Relaxed surfaces of ScRu2P2 (I4/mmm)

Miller indices refer to the conventional cell with roughly a = 4.0 Å, c = 9.1 Å. A slab's termination, or an adsorbate's site, needn't be the most stable one. Unless it was free, the lattice is the bulk crystal's, which may come from another functional.

A (001) slab (6 P, 6 Ru and 3 Sc atoms), relaxed in r2SCAN with the first 5 atoms held:
15
Lattice="3.9894 0 0 0 3.9894 0 0 0 27.6076" pbc="T T F"
Sc 1.995 1.995 12.061
P 0 0 13.185
Ru 1.995 0 14.366
Ru 0 1.995 14.366
P 1.995 1.995 15.547
Sc 0 0 7.837
P 1.995 1.995 8.412
Ru 1.995 0 9.727
Ru 0 1.995 9.727
P 0 0 10.968
Sc 0 0 16.63
P 1.995 1.995 17.799
Ru 1.995 0 18.893
Ru 0 1.995 18.893
P 0 0 20.05

A (001) slab (12 P, 12 Ru and 6 Sc atoms), relaxed in r2SCAN:
30
Lattice="5.6418 0 0 0 5.6418 0 0 0 28.7318" pbc="T T F"
Sc 0 0 7.913
P 2.821 0 8.496
P 0 2.821 8.495
Ru 1.419 1.418 9.757
Ru 4.223 1.418 9.757
Ru 1.419 4.224 9.757
Ru 4.223 4.224 9.757
P 0 0 10.887
P 2.821 2.821 10.961
Sc 2.821 0 12.113
Sc 0 2.821 12.092
P 0 0 13.158
P 2.821 2.821 13.195
Ru 1.403 1.41 14.366
Ru 4.239 1.41 14.366
Ru 1.403 4.231 14.366
Ru 4.239 4.231 14.366
P 2.821 0 15.537
P 0 2.821 15.574
Sc 0 0 16.64
Sc 2.821 2.821 16.619
P 2.821 0 17.771
P 0 2.821 17.845
Ru 1.419 1.403 18.975
Ru 4.223 1.403 18.975
Ru 1.419 4.239 18.975
Ru 4.223 4.239 18.975
P 0 0 20.237
P 2.821 2.821 20.236
Sc 0 2.821 20.819
